Relaxed structures: Pnma Tl2BeF4(001) on I-42d CuBS2(103)

2 cells of Tl2BeF4(001) on 2 of CuBS2(103), with [110] along [3-1-1]; the film is strained by +4.7% and −4.9% in the plane and +0.5% along its normal. The learned potential PET-MAD placed the film on the substrate, for up to three pairs of terminations. DFT then relaxed up to 6 Å on each side of the interface, with the rest of the substrate held and the rest of the film rigid, and the same atoms of each slab alone.

The interface (28 B, 16 Be, 28 Cu, 64 F, 56 S and 32 Tl atoms), relaxed in r2SCAN+rVV10:
224
Lattice="2.4872 8.7166 0 -9.9487 0 0 0 0 53.76" pbc="T T F"
S -8.731 3.011 7.364
S -3.757 3.011 7.364
S -8.998 0.048 8.167
S -4.024 0.048 8.167
B -4.559 1.846 8.375
B 0.415 1.846 8.375
Cu -7.577 3.895 9.09
Cu -2.603 3.895 9.09
S -6.23 5.816 9.076
S -1.256 5.816 9.076
B -7.226 7.382 9.194
B -2.251 7.382 9.194
S -5.928 2.274 9.608
S -0.954 2.274 9.608
Cu -7.52 0.672 9.85
Cu -2.546 0.672 9.85
S -3.83 7.501 10.085
S 1.145 7.501 10.085
B -4.988 5.953 10.559
B -0.013 5.953 10.559
S -3.972 4.37 10.858
S 1.003 4.37 10.858
B -5.004 2.75 11.221
B -0.03 2.75 11.221
S -8.719 1.325 11.654
S -3.744 1.325 11.654
Cu -7.455 8.133 11.785
Cu -2.481 8.133 11.785
S -5.955 6.484 12.166
S -0.981 6.484 12.166
Cu -7.478 4.859 12.486
Cu -2.504 4.859 12.486
S -6.228 2.995 12.686
S -1.254 2.995 12.686
B -7.462 1.566 13.122
B -2.487 1.566 13.122
S -3.994 8.635 13.443
S 0.981 8.635 13.443
B -4.974 6.988 13.765
B 0 6.988 13.765
S -3.731 5.566 14.222
S 1.244 5.566 14.222
Cu -4.974 3.695 14.408
Cu 0 3.695 14.408
S -8.442 2.048 14.729
S -3.468 2.048 14.729
Cu -4.974 0.401 15.05
Cu 0 0.401 15.05
S -6.218 7.245 15.236
S -1.244 7.245 15.236
B -7.462 5.824 15.693
B -2.487 5.824 15.693
S -6.481 4.177 16.015
S -1.506 4.177 16.015
B -7.462 2.53 16.336
B -2.487 2.53 16.336
S -6.218 1.108 16.794
S -1.244 1.108 16.794
Cu -4.974 7.953 16.979
Cu 0 7.953 16.979
S -3.468 6.306 17.301
S 1.506 6.306 17.301
Cu -4.974 4.659 17.622
Cu 0 4.659 17.622
S -8.705 2.787 17.808
S -3.731 2.787 17.808
B -4.974 1.365 18.265
B 0 1.365 18.265
S -6.481 8.435 18.586
S -1.507 8.435 18.586
B -7.462 6.788 18.908
B -2.487 6.788 18.908
S -6.218 5.366 19.365
S -1.244 5.366 19.365
Cu -7.462 3.494 19.551
Cu -2.487 3.494 19.551
S -5.948 1.864 19.881
S -0.976 1.861 19.879
Cu -7.442 0.208 20.175
Cu -2.475 0.209 20.185
S -3.724 7.05 20.386
S 1.246 7.048 20.387
B -4.977 5.616 20.811
B -0.006 5.613 20.815
S -3.97 3.994 21.183
S 1.004 3.993 21.18
B 0 2.35 21.5
B -4.975 2.35 21.506
S -8.69 0.911 21.906
S -3.723 0.91 21.921
Cu -7.46 7.765 22.154
Cu -2.485 7.753 22.156
S -5.905 6.141 22.439
S -0.94 6.12 22.453
Cu -7.528 4.491 22.927
Cu -2.572 4.488 22.947
S -6.212 2.624 22.998
S -1.241 2.613 22.989
B -7.511 1.19 23.415
B -2.545 1.171 23.439
B -4.547 6.54 23.663
B 0.428 6.528 23.67
S -3.906 8.275 23.815
S 1.04 8.259 23.802
Cu 0.38 3.309 24.446
Cu -4.575 3.256 24.452
S -3.798 5.322 24.736
S 1.257 5.346 24.723
S -8.293 1.579 25.07
S -3.274 1.569 25.116
Cu 0.009 0.15 25.314
Cu -5.087 0.359 25.422
Tl -1.401 3.72 26.573
Tl -4.918 7.647 26.994
F 2.257 8.069 27.202
F -5.277 0.403 27.541
Tl -6.762 3.047 27.57
Tl -0.327 7.17 27.59
F -1.265 1.553 27.793
F -3.677 3.342 27.772
F -5.326 5.283 27.838
F 0.734 4.475 28.005
F -2.777 5.667 28.096
Be -0.18 0.566 28.221
F -8.704 1.137 28.199
Be -3.98 4.725 28.366
Be -5.358 0.295 29.149
Be 0.778 4.598 29.538
F -4.014 8.046 29.543
F -0.515 0.055 29.641
F -1.498 8.46 29.631
F -5.63 1.689 29.744
F -4.176 4.586 29.911
F 0.611 6.114 29.892
Tl -2.647 2.142 29.952
Tl -6.426 6.463 30.042
F -7.766 4.118 30.06
F -0.329 3.784 30.239
Tl -8.41 1.522 30.801
Tl -2.197 5.965 30.808
Tl -5.417 3.535 31.995
Tl 0.758 7.982 31.985
F -0.954 1.838 32.524
F -4.684 6.196 32.524
F -2.677 3.712 32.559
F -6.407 8.07 32.559
F -3.4 1.375 33.121
Tl 0.418 4.259 33.112
F -7.131 5.733 33.121
Tl -3.312 8.617 33.112
Be -2.239 2.384 33.22
Be -5.97 6.742 33.22
F -7.49 2.206 33.379
F -1.272 6.564 33.379
F -1.846 2.691 34.704
F -5.577 7.049 34.704
Be -7.101 2.509 34.864
Be -0.883 6.868 34.864
Tl -9.76 0.635 34.973
F -5.938 3.518 34.966
Tl -3.542 4.994 34.973
F 0.28 7.876 34.966
F -6.669 1.179 35.522
F -0.452 5.537 35.522
F -8.384 3.058 35.561
F -2.167 7.416 35.561
Tl -3.836 1.313 35.989
Tl -7.567 5.671 35.989
Tl -0.728 3.493 37.213
Tl -4.459 7.851 37.213
F -1.547 0.875 37.642
F -5.278 5.233 37.642
F -3.556 3.359 37.684
F -7.287 7.717 37.684
F -9.048 1.341 38.238
Tl -6.652 2.813 38.23
F -2.83 5.699 38.238
Tl -0.434 7.171 38.23
Be -0.262 0.331 38.34
Be -3.993 4.689 38.34
F -4.957 0.512 38.5
F 1.26 4.87 38.5
F -0.65 0.027 39.825
F -4.381 4.386 39.825
Be -5.347 0.207 39.985
Be 0.87 4.565 39.985
Tl -2.689 2.082 40.092
F -0.29 3.553 40.083
Tl -6.42 6.44 40.092
F -4.02 7.911 40.083
F -5.787 1.534 40.644
F 0.431 5.892 40.644
F -7.79 4.026 40.683
F -1.573 8.385 40.683
Tl -8.613 1.409 41.112
Tl -2.395 5.767 41.112
Tl -5.438 3.621 42.369
Tl 0.78 7.979 42.369
F -1.086 1.832 42.935
F -4.817 6.19 42.935
F -2.68 3.796 43.046
F -6.411 8.155 43.046
Tl 0.362 4.267 43.364
Tl -3.369 8.626 43.364
F -3.563 1.488 43.617
F -7.429 2.341 43.577
F -7.294 5.846 43.617
F -1.211 6.699 43.577
Be -2.323 2.42 43.686
Be -6.054 6.779 43.686
Be -6.97 2.629 45.057
F -5.749 3.582 45.128
Be -0.752 6.987 45.057
F 0.469 7.941 45.128
F -1.926 2.65 45.159
F -5.657 7.008 45.159
Tl -9.64 0.837 45.304
Tl -3.422 5.196 45.304
F -6.57 1.261 45.65
F -0.352 5.619 45.65
F -8.207 3.264 45.742
F -1.989 7.623 45.742
Tl -4.031 1.343 46.366
Tl -7.762 5.701 46.366

The strained slab of Pnma Tl2BeF4(001) alone (16 Be, 64 F and 32 Tl atoms), relaxed in r2SCAN+rVV10:
112
Lattice="2.4872 8.7166 0 -9.9487 0 0 0 0 33.6" pbc="T T F"
Tl -1.246 3.648 6.899
Tl -4.977 8.006 6.901
F -3.653 3.473 7.941
F -7.384 7.831 7.941
F -1.175 1.379 7.961
F -4.908 5.737 7.961
Tl -6.463 2.955 8.204
Tl -0.246 7.313 8.204
F -5.598 0.148 8.363
F 0.617 4.505 8.365
F -8.603 1.172 8.521
F -2.388 5.532 8.52
Be -0.06 0.514 8.597
Be -3.792 4.873 8.597
Be -5.378 0.245 9.892
Be 0.839 4.603 9.893
F -0.489 0.294 10.091
F -4.219 4.65 10.092
F -5.543 1.745 10.31
Tl -2.542 2.22 10.288
F -7.646 4.149 10.251
F 0.675 6.104 10.31
Tl -6.272 6.579 10.288
F -1.428 8.507 10.251
F -0.174 3.738 10.677
F -3.904 8.095 10.673
Tl -8.426 1.543 11.288
Tl -2.209 5.902 11.288
Tl -5.435 3.614 12.417
Tl 0.783 7.971 12.417
F -0.953 1.844 12.951
F -2.675 3.718 12.986
F -4.683 6.203 12.951
F -6.406 8.076 12.986
F -3.399 1.381 13.547
Tl 0.419 4.266 13.539
F -7.13 5.739 13.547
Tl -3.311 8.624 13.539
Be -2.238 2.391 13.646
Be -5.968 6.749 13.646
F -7.489 2.212 13.805
F -1.271 6.571 13.805
F -1.845 2.698 15.131
F -5.576 7.056 15.131
Be -7.1 2.516 15.29
Be -0.882 6.874 15.29
Tl -9.759 0.642 15.399
F -5.936 3.525 15.392
Tl -3.541 5 15.399
F 0.281 7.883 15.392
F -6.668 1.185 15.949
F -0.45 5.543 15.949
F -8.383 3.065 15.988
F -2.165 7.423 15.988
Tl -3.835 1.32 16.416
Tl -7.566 5.678 16.416
Tl -0.727 3.499 17.639
Tl -4.458 7.858 17.639
F -1.546 0.882 18.069
F -3.555 3.366 18.111
F -5.277 5.24 18.069
F -7.286 7.724 18.111
F -9.047 1.347 18.665
Tl -6.651 2.82 18.657
F -2.829 5.706 18.665
Tl -0.433 7.178 18.657
Be -0.261 0.338 18.767
Be -3.991 4.696 18.767
F -4.956 0.519 18.927
F 1.262 4.877 18.927
F -0.649 0.034 20.252
F -4.38 4.392 20.252
Be -5.346 0.213 20.412
Be 0.872 4.572 20.412
Tl -2.688 2.089 20.519
F -0.288 3.559 20.51
Tl -6.418 6.447 20.519
F -4.019 7.918 20.51
F -5.786 1.54 21.071
F -7.789 4.033 21.11
F 0.432 5.899 21.071
F -1.571 8.391 21.11
Tl -8.612 1.416 21.539
Tl -2.394 5.774 21.539
Tl -5.437 3.627 22.795
Tl 0.781 7.986 22.795
F -1.085 1.839 23.362
F -4.816 6.197 23.362
F -2.679 3.803 23.472
F -6.41 8.162 23.472
Tl 0.363 4.274 23.79
Tl -3.368 8.632 23.79
F -3.562 1.494 24.044
F -7.428 2.348 24.004
F -7.292 5.853 24.044
F -1.21 6.706 24.004
Be -2.322 2.427 24.112
Be -6.053 6.785 24.112
Be -6.969 2.636 25.484
Be -0.751 6.994 25.484
F -1.925 2.656 25.585
F -5.748 3.589 25.555
F -5.655 7.015 25.585
F 0.47 7.947 25.555
Tl -9.639 0.844 25.731
Tl -3.421 5.202 25.731
F -6.569 1.267 26.076
F -0.351 5.626 26.076
F -8.206 3.271 26.168
F -1.988 7.629 26.168
Tl -4.03 1.35 26.793
Tl -7.761 5.708 26.793

The interface (28 B, 16 Be, 28 Cu, 64 F, 56 S and 32 Tl atoms), relaxed in r2SCAN+rVV10:
224
Lattice="2.4872 8.7166 0 -9.9487 0 0 0 0 53.76" pbc="T T F"
S -5.711 2.292 7.355
S -0.737 2.292 7.355
Cu -7.339 3.634 7.598
Cu -2.365 3.634 7.598
S -3.823 7.346 7.738
S 1.152 7.346 7.738
Cu -7.063 0.681 8.113
Cu -2.089 0.681 8.113
S -3.988 4.412 8.734
S 0.986 4.412 8.734
B -4.598 6.157 8.795
B 0.377 6.157 8.795
B -5.016 2.713 9.061
B -0.042 2.713 9.061
S -8.717 1.282 9.522
S -3.742 1.282 9.522
Cu -7.582 8.104 9.553
Cu -2.608 8.104 9.553
S -5.935 6.516 10.062
S -0.96 6.516 10.062
Cu -7.449 4.856 10.354
Cu -2.474 4.856 10.354
S -6.211 2.974 10.58
S -1.236 2.974 10.58
B -7.478 1.548 11.006
B -2.504 1.548 11.006
S -3.981 8.628 11.327
S 0.994 8.628 11.327
B -4.977 7.001 11.687
B -0.003 7.001 11.687
S -3.726 5.566 12.118
S 1.248 5.566 12.118
Cu -4.972 3.692 12.313
Cu 0.002 3.692 12.313
S -8.442 2.048 12.627
S -3.468 2.048 12.627
Cu -4.974 0.401 12.948
Cu 0 0.401 12.948
S -6.218 7.245 13.134
S -1.244 7.245 13.134
B -7.462 5.824 13.591
B -2.487 5.824 13.591
S -6.481 4.177 13.913
S -1.506 4.177 13.913
B -7.462 2.53 14.234
B -2.487 2.53 14.234
S -6.218 1.108 14.691
S -1.244 1.108 14.691
Cu -4.974 7.953 14.877
Cu 0 7.953 14.877
S -3.468 6.306 15.198
S 1.506 6.306 15.198
Cu -4.974 4.659 15.52
Cu 0 4.659 15.52
S -8.705 2.787 15.705
S -3.731 2.787 15.705
B -4.974 1.365 16.163
B 0 1.365 16.163
S -6.481 8.435 16.484
S -1.507 8.435 16.484
B -7.462 6.788 16.806
B -2.487 6.788 16.806
S -6.218 5.366 17.263
S -1.244 5.366 17.263
Cu -7.462 3.494 17.448
Cu -2.487 3.494 17.448
S -5.955 1.847 17.77
S -0.981 1.847 17.77
Cu -7.462 0.2 18.091
Cu -2.487 0.2 18.091
S -3.731 7.045 18.277
S 1.244 7.045 18.277
B -4.974 5.623 18.734
B 0 5.623 18.734
S -3.994 3.976 19.056
S 0.981 3.976 19.056
B -4.977 2.325 19.384
B -0.003 2.325 19.387
S -8.717 0.89 19.812
S -3.742 0.89 19.809
Cu -7.477 7.746 20.021
Cu -2.502 7.747 20.022
S -5.957 6.115 20.34
S -0.984 6.114 20.34
Cu -7.475 4.466 20.714
Cu -2.498 4.458 20.714
S -6.23 2.571 20.858
S -1.254 2.566 20.865
B -7.498 1.14 21.286
B -2.521 1.132 21.284
S -3.972 8.242 21.645
S 1.004 8.236 21.647
B -0.004 6.644 21.939
B -4.982 6.655 21.941
S -3.811 5.109 22.409
S 1.16 5.103 22.416
Cu -5.031 3.24 22.672
Cu -0.088 3.242 22.71
S -8.423 1.632 22.9
S -3.454 1.613 22.891
B -7.206 5.225 23.316
B -2.238 5.2 23.33
S -6.205 6.784 23.436
S -1.226 6.757 23.442
Cu -2.523 8.631 23.39
Cu 2.431 8.657 23.418
B -2.066 2.018 24.121
B -7.015 2.07 24.092
S -6.492 3.862 24.34
S -1.569 3.826 24.378
S -1.256 0.835 25.109
S -6.181 0.89 25.067
Tl -8.917 2.77 26.811
Tl -2.266 7.126 27.062
F -9.041 0.336 27.507
F -2.982 4.692 27.496
Tl -7.866 6.557 27.474
F -1.405 2.668 27.637
F -5.047 6.989 27.577
F -6.605 3.942 27.746
Tl -4.417 2.279 27.756
F -0.504 5 27.968
F -6.536 0.516 28.159
Be -1.732 4.077 28.174
F 0.042 8.193 28.216
Be -5.33 8.376 28.186
Be -6.977 3.885 29.248
F -8.237 2.993 29.432
F -1.887 7.3 29.614
Be -0.621 8.214 29.61
F -2.091 3.893 29.686
F -7.283 5.347 29.724
F -5.791 8.144 29.676
Tl -0.525 1.297 29.8
Tl -4.281 5.71 29.878
F -3.536 0.952 29.963
F -5.749 3.346 30.043
F 0.42 7.741 30.664
Tl -6.262 0.75 30.828
Tl 0.008 5.059 30.762
Tl -3.19 2.844 31.996
Tl -6.997 7.216 31.986
F -8.639 1.087 32.482
F -0.413 2.96 32.517
F -2.421 5.445 32.482
F -4.144 7.319 32.517
F -1.137 0.623 33.079
Tl -7.267 3.508 33.07
F -4.868 4.982 33.079
Tl -1.049 7.866 33.07
Be 0.024 1.633 33.178
Be -3.706 5.991 33.178
F -5.227 1.454 33.337
F 0.991 5.813 33.337
F 0.417 1.94 34.662
F -3.313 6.298 34.662
Be -4.838 1.758 34.822
Be 1.38 6.117 34.822
F -3.674 2.767 34.924
Tl -1.279 4.243 34.931
F -7.405 7.125 34.924
Tl -5.009 8.601 34.931
F -4.406 0.427 35.48
F -6.121 2.307 35.519
F -8.137 4.786 35.48
F 0.097 6.665 35.519
Tl -1.573 0.562 35.947
Tl -5.303 4.92 35.947
Tl -8.413 2.742 37.171
Tl -2.195 7.1 37.171
F -9.232 0.124 37.6
F -1.293 2.608 37.642
F -3.014 4.482 37.6
F -5.024 6.966 37.642
F -6.785 0.59 38.197
Tl -4.388 2.062 38.188
F -0.567 4.948 38.197
Tl 1.83 6.42 38.188
Be -1.729 3.938 38.298
Be -5.46 8.297 38.298
F -6.425 4.119 38.458
F -0.207 8.477 38.458
F -2.118 3.634 39.784
F -5.848 7.993 39.784
Be -6.815 3.814 39.943
Be -0.597 8.172 39.943
F -7.975 2.801 40.042
F -1.757 7.16 40.042
Tl -0.425 1.331 40.051
Tl -4.156 5.689 40.051
F -3.524 0.783 40.602
F -5.527 3.275 40.641
F -7.255 5.141 40.602
F 0.691 7.634 40.641
Tl -6.35 0.658 41.071
Tl -0.132 5.016 41.071
Tl -3.175 2.869 42.327
Tl -6.906 7.228 42.327
F -8.772 1.081 42.894
F -2.554 5.439 42.894
F -0.417 3.045 43.004
F -4.148 7.404 43.004
Tl -7.323 3.516 43.322
Tl -1.105 7.874 43.322
F -5.166 1.59 43.535
F 1.052 5.948 43.535
F -1.299 0.737 43.575
Be -0.06 1.669 43.644
F -5.03 5.095 43.575
Be -3.791 6.028 43.644
Be -4.707 1.878 45.015
Be 1.511 6.236 45.015
F 0.337 1.899 45.117
F -3.486 2.831 45.086
F -3.393 6.257 45.117
F -7.216 7.19 45.086
Tl -7.376 0.086 45.263
Tl -1.158 4.445 45.263
F -4.307 0.509 45.608
F -8.037 4.868 45.608
F -5.944 2.513 45.7
F 0.274 6.871 45.7
Tl -1.768 0.592 46.324
Tl -5.498 4.95 46.324
